Relaxed point defects in LaSbS3 (P212121)

Each is one defect in a periodic cell, named by the atoms that it adds and removes. Nearby atoms may have rearranged, and its site needn't be the most stable one. Unless it was free, the lattice is the bulk crystal's, which may come from another functional.

One interstitial Sb atom (La16S48Sb17, charge +2, atomic moments summing to 0.6 μB), loosely relaxed in r2SCAN:
81
Lattice="7.6778 -8.8288 0 7.6778 8.8288 0 0 0 14.4976" pbc="T T T"
S 5.353 3.163 0.48
S 5.265 -1.004 0.705
S 5.171 -5.435 0.767
S 12.633 -1.091 0.98
La 10.72 -3.346 1.198
S 8.079 -7.395 1.294
S 7.999 5.272 1.286
La 3.295 -3.307 1.428
S 7.835 -3.234 1.381
S 8.01 1.001 1.427
La 3.368 1.178 1.457
La 10.921 1.189 1.511
Sb 7.946 7.891 1.869
Sb 6.78 3.435 2.429
Sb 6.758 -0.756 2.639
Sb 6.668 -4.983 2.651
S 2.382 -1.075 3.121
Sb 13.201 -1.228 3.343
S 10.161 -5.677 3.517
S 10.276 -1.236 3.492
S 5.063 4.982 3.46
S 10.169 3.307 3.559
S 5.063 -3.3 3.833
S 5.15 0.904 3.86
S 12.754 1.266 3.977
Sb 8.512 -7.208 4.672
Sb 8.71 -2.882 4.734
Sb 8.61 1.689 4.689
Sb 8.429 5.677 4.828
La 4.328 3.223 5.815
S 7.45 -5.363 5.935
S 7.553 -1.094 5.947
La 12.133 3.415 5.912
S 7.346 3.52 5.878
S 7.262 7.571 5.869
La 4.616 -1.086 6.062
La 11.974 -0.788 6.178
S 10.315 -3.233 6.523
S 2.383 1.053 6.496
S 10.1 5.673 6.58
S 10.008 1.404 6.684
S 6.223 1.021 7.887
S 13.905 1.087 7.917
S 6.211 -3.256 7.985
S 6.27 5.448 8.052
S 3.518 3.191 8.602
La 8.227 7.739 8.602
La 8.233 -5.405 8.731
S 3.49 -1.074 8.705
S 11.23 3.349 8.678
La 8.307 3.365 8.715
S 11.151 -1.089 8.806
La 8.214 -1.028 8.803
Sb 4.72 0.744 9.822
Sb 4.708 -3.711 9.879
Sb 12.486 0.674 9.881
Sb 4.741 4.923 9.868
S 8.941 5.608 10.65
S 8.967 -3.16 10.705
S 1.268 1.347 10.72
S 8.94 1.178 10.766
S 6.337 -5.326 11.032
S 14.1 -0.88 10.98
S 6.36 3.295 10.971
S 6.297 -0.931 11.066
Sb 2.853 -1.593 11.881
Sb 10.616 -1.562 11.935
Sb 10.622 2.66 11.927
Sb 2.898 2.857 11.914
La 7.133 -7.585 13.007
La 7.031 -3.221 13.021
La 7.16 5.325 12.957
S 4.021 -3.316 13.148
S 11.925 -3.29 13.104
S 3.939 0.97 13.107
S 11.855 0.947 13.215
La 6.979 1.031 13.185
S 9.068 -5.315 13.722
S 1.161 -1.195 13.678
S 9.077 -1.259 13.811
S 9.066 3.082 13.764

S in place of one La atom (La15S49Sb16, charge +1), loosely relaxed in r2SCAN:
80
Lattice="7.6778 -8.8288 0 7.6778 8.8288 0 0 0 14.4976" pbc="T T T"
S 5.392 3.584 0.317
S 4.92 -5.457 0.706
S 12.898 -0.98 0.698
La 10.878 -3.329 1.121
S 7.727 -3.221 1.142
S 4.835 -0.85 1.324
S 7.855 0.921 1.305
La 10.811 1.041 1.285
S 7.873 -7.411 1.382
S 7.916 5.726 1.365
La 3.116 -3.236 1.482
Sb 6.561 -5.177 2.433
Sb 6.647 3.895 2.354
Sb 14.415 -0.43 2.53
Sb 7.394 -1.113 2.587
S 3.911 0.429 2.638
S 10 -1.229 3.058
S 10.109 3.095 3.438
S 2.56 -0.827 3.568
S 4.954 5.305 3.619
S 10.153 -5.682 3.732
S 12.705 1.054 3.769
S 4.921 -3.478 3.876
S 5.264 0.933 4.13
Sb 8.535 1.612 4.572
Sb 8.644 -7.345 4.718
Sb 8.44 -3.483 4.776
Sb 8.371 5.609 4.852
La 11.909 -1.174 5.515
S 7.413 -1.412 5.771
La 12.002 3.265 5.813
S 7.363 3.467 5.838
S 7.338 -5.431 5.931
S 7.191 7.466 5.856
La 4.559 -1.289 6.03
La 4.338 3.247 5.957
S 10.112 -3.301 6.529
S 10.015 1.096 6.457
S 10.016 5.529 6.64
S 2.335 1.045 6.691
S 6.272 1.004 7.769
S 14.164 1.097 7.918
S 6.227 -3.303 8.018
S 6.247 5.307 7.979
S 11.382 -1.128 8.385
La 8.381 -1.123 8.455
S 11.271 3.267 8.628
La 8.295 7.621 8.627
S 3.577 -1.245 8.716
S 3.515 3.21 8.7
La 8.251 -5.456 8.793
La 8.301 3.442 8.82
Sb 4.834 0.624 9.734
Sb 12.556 0.612 9.678
Sb 4.656 -3.731 9.866
Sb 4.73 5.007 9.85
S 9.12 -3.129 10.451
S 9.018 5.528 10.609
S 1.367 1.269 10.833
S 9.059 1.36 10.763
S 14.156 -0.925 10.944
S 6.556 -0.81 10.902
S 6.367 -5.439 11.044
S 6.317 3.365 11.052
Sb 10.707 -1.285 11.81
Sb 10.636 2.888 11.922
Sb 2.975 2.776 11.989
Sb 3.137 -1.085 12.197
La 7.268 -3.221 12.637
S 11.878 -3.067 12.968
S 11.826 0.989 13.016
La 7.12 1.255 13.016
La 7.164 5.546 12.964
La 7.13 -7.673 13.082
S 4.112 0.981 13.317
S 4.45 -2.767 13.431
S 9.109 -1.091 13.641
S 9.063 -5.347 13.714
S 1.306 -1.135 13.787
S 9.172 3.301 13.854

S in place of one La atom (La15S49Sb16, charge -1), loosely relaxed in r2SCAN:
80
Lattice="7.6778 -8.8288 0 7.6778 8.8288 0 0 0 14.4976" pbc="T T T"
S 5.407 3.75 0.495
S 4.57 0.772 0.553
S 4.958 -5.496 0.729
S 12.863 -1.092 0.791
S 5.4 -1.143 0.856
S 7.839 -7.492 1.265
S 7.784 -3.424 1.338
La 10.886 -3.382 1.43
S 7.924 1.258 1.433
S 8.078 5.67 1.4
La 10.858 1.013 1.497
La 3.287 -3.22 1.645
Sb 6.695 -5.325 2.429
Sb 6.786 3.911 2.516
Sb 14.432 -0.469 2.56
Sb 6.882 -0.437 2.873
S 10.141 -1.337 3.41
S 10.261 -5.473 3.633
S 2.499 -1.199 3.639
S 10.205 3.148 3.567
S 12.74 0.975 3.798
S 5.136 5.414 3.778
S 5.103 -3.44 3.935
S 5.153 0.954 3.945
Sb 8.755 -7.218 4.553
Sb 8.534 -3.094 4.674
Sb 8.612 1.587 4.721
Sb 8.591 6.055 4.712
La 12.035 -1.202 5.714
S 7.402 -5.503 5.792
La 4.442 -1.212 5.844
S 7.305 7.817 5.839
S 7.392 -1.225 5.892
La 4.473 3.257 5.856
S 7.393 3.301 5.906
La 12.138 3.313 5.876
S 10.136 1.088 6.549
S 2.433 1.157 6.545
S 10.066 -3.301 6.594
S 9.994 5.617 6.685
S 13.965 1.109 7.903
S 6.315 5.426 7.92
S 6.224 -3.433 7.957
S 6.393 0.993 8.037
La 8.318 7.729 8.532
La 8.271 -5.513 8.551
La 8.362 -1.17 8.562
S 11.297 -1.174 8.557
S 11.196 3.249 8.636
S 3.596 -1.099 8.653
S 3.627 3.211 8.672
La 8.262 3.345 8.693
Sb 4.713 -3.815 9.847
Sb 12.47 0.62 9.76
Sb 4.829 5.049 9.822
Sb 4.876 0.571 9.899
S 1.317 1.395 10.649
S 9.032 -3.496 10.658
S 8.926 1.259 10.744
S 8.954 5.603 10.692
S 14.117 -0.935 10.902
S 6.283 -5.426 11.022
S 6.525 -1.088 10.988
S 6.384 3.471 11.045
Sb 10.313 -5.539 11.681
Sb 2.822 -1.584 11.891
Sb 10.534 2.766 11.907
Sb 10.581 -1.27 12.028
La 7.123 -7.693 12.937
La 7.027 -3.319 12.989
S 4.181 0.886 13.041
S 11.745 -3.109 13.092
S 11.73 0.881 13.122
La 7.054 5.526 13.139
S 4.015 -3.244 13.235
La 7.017 1.138 13.178
S 1.202 -1.079 13.641
S 8.939 -5.458 13.655
S 8.955 -1.164 13.837
S 9.034 3.202 13.769

S in place of one La atom (La15S49Sb16, charge -3), relaxed in r2SCAN:
80
Lattice="7.6778 -8.8288 0 7.6778 8.8288 0 0 0 14.4976" pbc="T T T"
S 5.924 3.642 0.456
S 5.488 -1.102 0.636
S 5.071 -5.251 0.713
S 12.785 -1.358 0.696
S 3.286 1.877 0.92
S 7.591 -7.585 1.1
S 8.306 5.823 1.344
S 8.105 -3.621 1.426
La 10.927 0.995 1.386
La 11.116 -4.017 1.531
S 8.045 1.119 1.482
La 3.515 -2.998 1.713
Sb 6.826 -5.462 2.375
Sb 14.344 -0.61 2.441
Sb 7.203 3.975 2.535
Sb 6.79 -0.633 2.667
S 10.324 3.165 3.438
S 10.302 -1.555 3.459
S 2.582 -1.083 3.74
S 12.703 0.834 3.712
S 10.252 -5.569 3.801
S 5.336 5.21 3.759
S 5.215 -3.286 4.04
S 5.32 0.902 3.983
Sb 8.695 -7.331 4.616
Sb 8.656 -2.991 4.695
Sb 8.738 1.475 4.686
Sb 8.719 6.102 4.719
La 12.065 -1.253 5.808
La 12.151 3.347 5.772
S 7.325 7.795 5.801
S 7.363 -5.632 5.865
La 4.593 -1.16 5.932
La 4.574 3.153 5.893
S 7.54 3.202 5.91
S 7.604 -1.063 5.989
S 10.357 1.135 6.453
S 10.204 -3.437 6.56
S 2.385 1.083 6.597
S 10.062 5.651 6.711
S 6.218 5.397 7.848
S 13.848 0.969 7.895
S 6.24 -3.324 7.958
S 6.247 1.133 8.092
La 8.267 -5.556 8.56
S 11.084 -1.207 8.592
S 3.555 3.182 8.641
S 11.217 3.236 8.579
La 8.308 7.791 8.554
S 3.585 -1.025 8.709
La 8.274 3.396 8.709
La 8.114 -1.037 8.817
Sb 4.686 -3.816 9.81
Sb 12.352 0.514 9.763
Sb 4.743 5.038 9.771
Sb 4.663 0.766 9.959
S 1.223 1.163 10.42
S 8.911 1.247 10.728
S 8.965 5.688 10.664
S 8.8 -3.115 10.753
S 6.318 -5.299 10.947
S 13.952 -1.14 10.852
S 6.357 3.527 11.009
S 6.257 -0.865 11.2
Sb 2.799 -1.533 11.895
Sb 10.571 2.77 11.916
Sb 2.795 3.106 11.929
Sb 10.43 -1.65 11.956
La 7.036 -7.709 12.647
S 11.603 -3.554 13.095
S 11.802 1.027 13.131
La 7.073 5.56 13.147
S 3.887 -3.267 13.226
La 6.872 -3.208 13.233
La 6.968 1.179 13.292
S 8.661 -5.5 13.439
S 1.123 -0.965 13.546
S 3.913 1.495 13.524
S 9.021 3.172 13.719
S 8.941 -1.121 13.795

S in place of one La atom (La15S49Sb16, charge -5), relaxed in r2SCAN:
80
Lattice="7.6778 -8.8288 0 7.6778 8.8288 0 0 0 14.4976" pbc="T T T"
S 5.817 -0.892 0.523
S 5.644 3.464 0.528
S 4.942 -4.695 0.834
S 12.697 -1.254 0.823
S 6.798 -7.348 1.079
S 8.251 5.667 1.319
S 8.122 -3.387 1.381
S 8.395 1.245 1.354
La 3.393 -2.101 1.512
La 11.433 1.483 1.496
La 11.091 -3.576 1.562
S 2.816 0.711 1.744
Sb 14.354 -0.506 2.496
Sb 7.12 3.83 2.466
Sb 6.643 -4.858 2.633
Sb 7.141 -0.479 2.608
S 10.24 -5.313 3.649
S 10.314 -1.578 3.605
S 10.421 3.241 3.702
S 5.406 5.318 3.743
Sb 1.645 1.112 3.782
S 5.198 -3.143 3.907
S 5.503 0.889 3.878
S 12.786 0.803 3.964
S 2.504 -1.465 4.098
Sb 8.9 1.493 4.701
Sb 8.678 -3.198 4.758
Sb 8.53 5.759 4.925
La 4.555 3.207 5.742
S 7.391 -5.593 5.886
La 12.095 -1.304 5.88
S 7.487 3.094 5.885
S 7.325 7.676 5.881
S 7.658 -1.164 5.967
La 4.77 -1.056 5.974
La 12.297 3.339 5.99
S 2.766 1.083 6.055
S 10.339 1.137 6.621
S 10.169 -3.462 6.672
S 9.885 5.398 6.918
S 13.92 1.006 7.942
S 6.13 5.282 7.873
S 6.152 -3.247 7.994
S 6.296 0.998 7.985
La 8.179 -5.435 8.499
S 3.49 2.98 8.512
S 11.183 -1.23 8.644
S 3.454 -1.016 8.587
La 8.322 3.362 8.64
La 8.204 7.589 8.617
La 8.235 -1.082 8.726
S 11.288 3.24 8.721
Sb 12.398 0.527 9.8
Sb 4.719 0.68 9.842
Sb 4.636 4.761 9.769
Sb 4.622 -3.675 9.885
S 1.14 1.26 10.464
S 8.867 5.583 10.642
S 8.893 -3.219 10.656
S 8.959 1.245 10.668
S 13.958 -1.127 10.906
S 6.271 -5.194 11.026
S 6.32 -0.955 11.044
S 6.304 3.347 10.967
Sb 10.513 -1.741 11.885
Sb 2.694 -1.254 11.92
Sb 2.737 2.747 11.884
Sb 10.488 2.866 11.853
La 6.915 -7.644 12.697
S 11.667 -3.523 13.118
S 3.93 0.995 13.11
La 6.998 5.477 13.115
La 6.892 -3.204 13.228
S 3.853 -2.949 13.189
La 6.996 1.103 13.196
S 11.707 1.164 13.154
S 8.767 -5.627 13.577
S 8.939 -1.206 13.627
S 0.955 -0.964 13.595
S 8.88 3.285 13.58

S in place of one La atom (La15S49Sb16, charge -2, atomic moments summing to 0.7 μB), loosely relaxed in r2SCAN:
80
Lattice="7.6778 -8.8288 0 7.6778 8.8288 0 0 0 14.4976" pbc="T T T"
S 5.447 -1.142 0.622
S 5.773 3.61 0.592
S 5.167 -5.327 0.696
S 12.875 -1.253 0.67
S 3.45 1.921 0.771
S 7.826 -7.568 1.147
S 8.274 5.726 1.349
S 8.117 -3.582 1.411
La 10.906 1.028 1.397
S 8.007 1.132 1.47
La 11.097 -3.695 1.579
La 3.507 -3.129 1.751
Sb 6.915 -5.466 2.378
Sb 14.434 -0.57 2.458
Sb 6.759 -0.638 2.637
Sb 7.17 3.944 2.616
S 10.297 -1.455 3.446
S 10.321 3.173 3.417
S 10.307 -5.553 3.7
S 2.583 -1.124 3.702
S 12.77 0.871 3.67
S 5.342 5.3 3.801
S 5.248 -3.285 4.046
S 5.307 0.898 3.961
Sb 8.747 -7.285 4.606
Sb 8.651 -2.942 4.691
Sb 8.714 1.425 4.71
Sb 8.712 6.103 4.732
La 12.104 -1.232 5.807
La 12.161 3.366 5.767
S 7.356 7.83 5.816
S 7.401 -5.598 5.85
La 4.573 -1.153 5.928
La 4.556 3.181 5.866
S 7.53 3.162 5.93
S 7.613 -1.03 5.994
S 10.388 1.138 6.426
S 10.227 -3.409 6.52
S 2.434 1.11 6.578
S 10.065 5.649 6.709
S 13.863 0.993 7.912
S 6.24 5.41 7.868
S 6.228 -3.328 7.955
S 6.234 1.096 8.099
La 8.245 -5.549 8.557
S 11.096 -1.202 8.59
S 3.552 3.204 8.632
S 11.198 3.229 8.572
La 8.288 7.786 8.575
S 3.549 -1.031 8.716
La 8.254 3.367 8.721
La 8.114 -1.052 8.846
Sb 4.676 -3.833 9.807
Sb 12.343 0.536 9.772
Sb 4.746 5.048 9.775
Sb 4.643 0.755 9.949
S 1.231 1.208 10.487
S 8.883 1.204 10.728
S 8.916 5.653 10.671
S 8.812 -3.145 10.768
S 6.302 -5.32 10.945
S 13.954 -1.102 10.865
S 6.329 3.502 11.024
S 6.229 -0.916 11.196
Sb 10.369 -5.668 11.838
Sb 2.78 -1.636 11.908
Sb 10.526 2.779 11.917
Sb 10.441 -1.644 11.966
La 7.015 -7.732 12.729
S 11.595 -3.534 13.136
S 11.762 1.042 13.128
S 3.86 -3.375 13.247
La 6.848 -3.237 13.226
La 7.021 5.514 13.17
La 6.98 1.092 13.261
S 3.844 1.42 13.37
S 8.651 -5.508 13.453
S 1.097 -1.037 13.555
S 8.958 3.138 13.721
S 8.945 -1.136 13.811

S in place of one La atom (La15S49Sb16, charge -4, atomic moments summing to 0.6 μB), relaxed in r2SCAN:
80
Lattice="7.6778 -8.8288 0 7.6778 8.8288 0 0 0 14.4976" pbc="T T T"
S 5.815 -0.938 0.49
S 5.661 3.509 0.516
S 4.997 -4.751 0.806
S 12.7 -1.243 0.817
S 6.885 -7.394 1.112
S 8.402 1.207 1.325
S 8.259 5.704 1.311
S 8.138 -3.369 1.371
La 3.468 -2.273 1.532
La 11.44 1.46 1.492
La 11.105 -3.546 1.555
S 3.336 0.763 2.035
Sb 7.184 -0.558 2.522
Sb 14.329 -0.553 2.526
Sb 7.124 3.874 2.461
Sb 6.687 -4.878 2.626
S 10.298 -1.562 3.633
S 10.268 -5.258 3.703
S 10.414 3.224 3.689
S 5.412 5.34 3.744
S 5.405 0.821 3.76
Sb 1.706 1.186 3.84
S 5.192 -3.191 3.885
S 2.468 -1.48 4.035
S 12.781 0.804 3.977
Sb 8.875 1.484 4.658
Sb 8.633 -3.153 4.773
Sb 8.521 5.756 4.927
La 4.549 3.267 5.82
S 7.39 -5.606 5.867
La 12.099 -1.277 5.916
S 7.546 -1.13 5.917
S 7.456 3.074 5.859
S 7.343 7.678 5.899
La 4.675 -1.155 5.992
La 12.289 3.293 5.994
S 2.761 1.082 6.066
S 10.277 1.103 6.601
S 10.088 -3.38 6.72
S 9.917 5.385 6.889
S 13.904 1.007 7.938
S 6.097 5.289 7.855
S 6.111 -3.262 7.972
S 6.255 1.018 7.962
La 8.144 -5.414 8.506
S 3.447 3.005 8.528
S 3.426 -1.009 8.599
La 8.3 3.363 8.636
S 11.174 -1.189 8.665
La 8.224 -1.079 8.672
S 11.262 3.203 8.715
La 8.19 7.588 8.657
Sb 12.394 0.562 9.816
Sb 4.711 0.684 9.835
Sb 4.619 4.779 9.774
Sb 4.594 -3.701 9.879
S 1.128 1.266 10.482
S 8.878 -3.21 10.64
S 8.872 5.57 10.63
S 8.94 1.257 10.666
S 13.953 -1.126 10.927
S 6.287 3.354 10.947
S 6.259 -5.205 11.008
S 6.315 -0.946 11.007
Sb 10.508 -1.736 11.864
Sb 2.735 2.745 11.889
Sb 10.471 2.871 11.854
Sb 2.734 -1.21 11.959
La 6.906 -7.646 12.715
S 11.668 -3.507 13.11
S 3.924 0.992 13.144
La 7.013 5.5 13.086
La 6.913 -3.207 13.178
S 3.875 -2.957 13.18
La 7.007 1.105 13.165
S 11.698 1.165 13.157
S 8.765 -5.617 13.58
S 8.929 -1.201 13.599
S 0.995 -0.937 13.638
S 8.873 3.296 13.585

S in place of one Sb atom (La16S49Sb15, charge +1), loosely relaxed in r2SCAN:
80
Lattice="7.6778 -8.8288 0 7.6778 8.8288 0 0 0 14.4976" pbc="T T T"
S 5.262 -5.442 0.713
S 5.22 -1.125 0.73
S 12.927 -0.882 0.752
S 4.972 3.352 0.831
La 10.945 -3.135 1.312
S 7.891 1.189 1.298
S 7.82 5.511 1.312
La 3.182 -3.336 1.379
S 8.006 -3.3 1.388
La 10.91 1.168 1.413
S 8.011 -7.621 1.487
La 3.244 0.986 1.477
Sb 6.787 -5.056 2.602
Sb 6.752 -0.58 2.557
Sb 6.617 3.785 2.576
Sb 14.445 -0.528 2.673
S 2.477 -1.29 3.388
S 10.231 -1.119 3.462
S 10.23 3.207 3.46
S 10.166 -5.779 3.844
S 5.136 -3.467 3.776
S 5.119 0.97 3.768
S 12.841 1.066 3.809
S 4.971 5.305 3.804
Sb 8.618 1.612 4.617
Sb 8.649 -2.715 4.658
Sb 8.573 5.893 4.656
S 8.781 -6.89 4.9
La 4.386 -1.189 5.636
La 12.128 -1.091 5.817
La 12.144 3.281 5.818
S 7.384 7.66 5.847
S 7.598 -5.492 5.924
S 7.36 -1.022 5.866
S 7.466 3.394 5.866
La 4.574 3.324 6.036
S 2.292 1.129 6.453
S 10.138 1.168 6.485
S 10.151 5.55 6.506
S 10.15 -3.116 6.559
S 6.306 -3.533 7.839
S 14.026 1.041 7.97
S 6.337 1.165 7.955
S 6.237 5.353 7.963
S 3.524 -0.893 8.413
La 8.329 -1.084 8.598
S 11.284 -1.105 8.611
S 11.264 3.177 8.59
La 8.25 7.702 8.619
S 3.488 3.22 8.668
La 8.316 3.326 8.673
La 8.251 -5.53 8.82
Sb 4.781 -3.865 9.755
Sb 12.494 0.621 9.84
Sb 4.799 0.677 9.792
Sb 4.748 4.962 9.876
S 9.018 5.641 10.629
S 8.966 -3.175 10.704
S 8.984 1.199 10.692
S 1.249 1.181 10.802
S 6.384 -1 10.904
S 6.338 -5.365 11.048
S 14.088 -0.998 11.023
S 6.396 3.41 11.022
Sb 2.937 -1.552 11.89
Sb 10.596 -1.586 11.884
Sb 2.895 2.709 11.948
Sb 10.592 2.793 11.88
La 7.105 1.05 12.992
La 7.157 5.528 12.969
S 4.116 -3.337 13.082
La 7.088 -3.334 13.109
S 11.858 -3.301 13.104
S 11.769 1.048 13.13
La 7.05 -7.761 13.2
S 4.117 0.956 13.164
S 9.051 3.234 13.734
S 9.033 -5.61 13.772
S 1.399 -1.202 13.784
S 9.07 -1.194 13.769

La in place of one S atom (La17S47Sb16, charge +1), loosely relaxed in r2SCAN:
80
Lattice="7.6778 -8.8288 0 7.6778 8.8288 0 0 0 14.4976" pbc="T T T"
S 5.198 3.54 0.644
S 4.915 -0.975 0.663
S 5.113 -5.649 0.836
S 12.759 -0.851 0.995
S 7.725 -3.168 1.253
La 10.835 -3.211 1.284
S 7.777 1.091 1.306
La 3.251 1.336 1.285
La 3.171 -3.294 1.376
S 7.89 5.786 1.354
S 8.028 -7.62 1.612
La 10.717 1.178 1.668
Sb 6.492 -0.657 2.493
Sb 6.718 3.926 2.522
Sb 6.665 -4.916 2.592
Sb 14.422 -0.566 2.746
S 10.09 -1.29 3.441
S 10.052 3.365 3.366
S 10.124 -5.423 3.53
S 2.439 -1.324 3.64
S 5.033 -3.328 3.697
S 4.96 0.98 3.749
S 5.081 5.433 3.753
S 12.7 1.042 3.941
Sb 8.554 -7.039 4.659
Sb 8.485 -2.806 4.661
Sb 8.478 1.3 4.653
Sb 8.512 5.962 4.712
La 11.917 3.369 5.573
La 12.031 -1.177 5.69
S 7.331 3.117 5.738
S 7.304 -0.888 5.765
S 7.184 -5.395 5.923
La 4.443 3.313 5.852
S 7.254 7.795 5.867
La 4.242 -0.98 6.004
S 2.455 1.347 6.437
S 9.951 -3.108 6.646
S 10.038 1.109 6.561
S 9.947 5.479 6.665
S 6.096 -2.842 7.74
S 6.143 0.972 7.856
S 6.152 4.933 7.86
La 8.392 3.123 8.433
La 8.334 -5.045 8.504
S 11.961 -0.903 8.507
S 11.578 3.135 8.496
La 7.842 7.107 8.486
S 7.405 -7.737 8.608
La 8.353 -0.96 8.576
S 3.417 3.151 8.688
S 3.008 -0.753 8.768
Sb 5.239 -4.011 9.667
Sb 12.993 0.841 9.891
Sb 4.867 0.87 9.903
Sb 4.68 4.769 10.071
S 9.015 -3.073 10.476
S 8.988 1.144 10.604
S 9.035 5.238 10.558
S 6.443 3.139 10.841
S 6.289 -0.968 10.935
Sb 3.486 -2.284 11.136
S 14.378 -0.921 11.196
La 1.666 0.513 11.155
S 7.269 -6.22 11.643
Sb 10.689 -1.201 11.902
Sb 10.568 2.898 11.89
Sb 3.007 3.169 12.019
La 7.284 -3.62 12.86
S 4.116 1.159 12.941
S 4.279 -3.728 13.045
La 7.09 1.023 13.024
La 7.272 5.612 13.013
S 12.047 -2.814 13.133
S 11.481 0.996 13.24
S 1.311 -0.974 13.602
S 8.983 -1.304 13.651
La 14.306 0.912 13.736
S 8.988 3.277 13.721
S 9.487 -5.244 14.105

La in place of one S atom (La17S47Sb16, charge +3), loosely relaxed in r2SCAN:
80
Lattice="7.6778 -8.8288 0 7.6778 8.8288 0 0 0 14.4976" pbc="T T T"
S 5.057 -0.903 0.603
S 5.12 3.399 0.596
S 12.737 -0.82 0.767
S 5.029 -5.646 1.126
S 8.059 -7.798 1.246
La 10.789 -3.217 1.205
S 7.739 -3.116 1.28
La 3.135 -3.319 1.365
S 7.802 1.126 1.367
S 7.828 5.675 1.372
La 3.256 1.222 1.456
La 10.715 1.076 1.574
Sb 6.587 -0.67 2.507
Sb 14.36 -0.6 2.531
Sb 6.62 3.841 2.513
Sb 6.746 -4.845 2.709
S 10.067 -1.349 3.427
S 10.127 -5.517 3.486
S 2.486 -1.331 3.539
S 10.021 3.237 3.454
S 5.015 5.406 3.678
S 5.044 -3.361 3.777
S 5.023 0.948 3.798
S 12.683 0.961 3.867
Sb 8.565 -7.186 4.587
Sb 8.562 5.911 4.599
Sb 8.528 -2.844 4.716
Sb 8.552 1.369 4.656
La 12.04 -1.213 5.635
La 11.95 3.257 5.591
S 7.245 7.751 5.674
S 7.305 -1.014 5.808
S 7.383 3.142 5.798
La 4.465 3.236 5.797
La 4.311 -1.069 5.945
S 7.202 -5.635 5.963
S 2.47 1.192 6.37
S 10.064 1.02 6.616
S 9.992 5.501 6.6
S 10.019 -3.139 6.678
S 6.217 -3.075 7.884
S 6.213 0.953 7.867
S 6.177 4.855 7.905
La 7.902 7.085 8.227
La 8.429 -5.113 8.495
S 12.606 -1.028 8.516
S 11.552 3.007 8.493
La 8.362 3.121 8.532
La 8.269 -1.006 8.577
S 3.504 3.009 8.608
S 3.25 -0.903 8.835
S 7.747 -7.83 8.947
Sb 4.891 -3.98 9.681
Sb 4.794 0.8 9.812
Sb 13.168 0.81 9.959
Sb 4.622 4.683 10.075
S 9.224 -2.931 10.493
S 8.998 5.607 10.637
S 8.904 1.103 10.691
S 6.679 -5.204 10.901
S 6.445 3.291 11.038
S 6.308 -0.962 11.059
La 1.717 0.033 11.225
Sb 10.285 -5.753 11.809
Sb 10.374 2.805 11.834
Sb 3.507 -2.355 11.864
Sb 10.797 -1.213 11.874
S 14.381 -0.497 11.859
La 7.355 -2.987 12.821
S 3.758 1.192 12.947
S 11.951 -3.017 13.029
La 7.177 5.565 13.044
La 6.83 1.175 13.16
S 11.577 1.165 13.164
S 4.523 -3.963 13.31
La 6.57 -6.955 13.578
S 1.863 -1.64 13.711
S 9.095 -5.105 13.834
S 9.194 -1.034 13.754
S 8.93 3.265 13.751

La in place of one S atom (La17S47Sb16, charge +2, atomic moments summing to 0.5 μB), relaxed in r2SCAN:
80
Lattice="7.6778 -8.8288 0 7.6778 8.8288 0 0 0 14.4976" pbc="T T T"
S 5.212 3.463 0.636
S 4.963 -1.023 0.656
S 5.167 -5.63 0.823
S 12.776 -0.914 0.869
La 10.844 -3.291 1.332
S 7.766 -3.127 1.284
S 7.813 1.059 1.32
S 7.896 5.747 1.341
La 3.185 -3.325 1.353
La 3.206 1.214 1.354
La 10.749 1.153 1.622
S 7.994 -7.692 1.692
Sb 6.533 -0.703 2.492
Sb 6.742 3.87 2.513
Sb 6.687 -4.891 2.608
Sb 14.378 -0.69 2.696
S 10.066 3.337 3.336
S 10.098 -1.333 3.437
S 10.089 -5.453 3.561
S 2.447 -1.347 3.583
S 5.04 -3.333 3.7
S 4.97 0.953 3.738
S 5.075 5.372 3.729
S 12.69 1 3.889
Sb 8.497 -7.065 4.69
Sb 8.492 -2.808 4.708
Sb 8.516 1.265 4.665
Sb 8.525 5.949 4.683
La 11.911 3.337 5.558
La 12.043 -1.195 5.661
S 7.344 3.077 5.731
S 7.279 -0.877 5.757
La 4.409 3.221 5.784
S 7.269 7.779 5.828
S 7.164 -5.401 5.972
La 4.217 -1.02 5.957
S 2.468 1.247 6.395
S 10.049 1.07 6.604
S 9.944 5.481 6.647
S 9.941 -3.059 6.698
S 6.045 -2.816 7.745
S 6.083 1.039 7.848
S 6.103 4.906 7.758
La 8.421 3.129 8.437
S 12.346 -0.904 8.479
S 11.547 3.139 8.486
La 7.753 7.173 8.488
La 8.259 -4.929 8.567
La 8.198 -0.915 8.582
S 7.563 -7.674 8.652
S 3.33 3.118 8.682
S 2.98 -0.739 8.813
Sb 5.158 -3.981 9.668
Sb 4.698 4.821 9.796
Sb 4.817 0.894 9.893
Sb 13.129 0.922 9.901
S 8.987 -2.962 10.502
S 8.961 5.278 10.538
S 8.94 1.143 10.6
S 6.224 -0.943 10.945
S 6.343 3.221 10.855
Sb 3.419 -2.265 11.135
La 1.722 0.612 11.175
S 14.435 -0.806 11.28
S 7.435 -6.112 11.599
Sb 10.624 -1.168 11.826
Sb 10.555 2.918 11.891
Sb 3.275 3.324 12.366
La 7.274 -3.55 12.906
S 4.27 -3.748 13.029
S 4.053 1.08 12.997
La 7.234 5.645 13.028
S 11.934 -2.909 13.053
La 7.051 1.037 13.059
S 11.538 1.034 13.193
S 8.984 -1.239 13.628
S 1.322 -0.944 13.625
S 8.967 3.286 13.711
La 14.368 1.004 13.755
S 9.416 -5.36 14.245
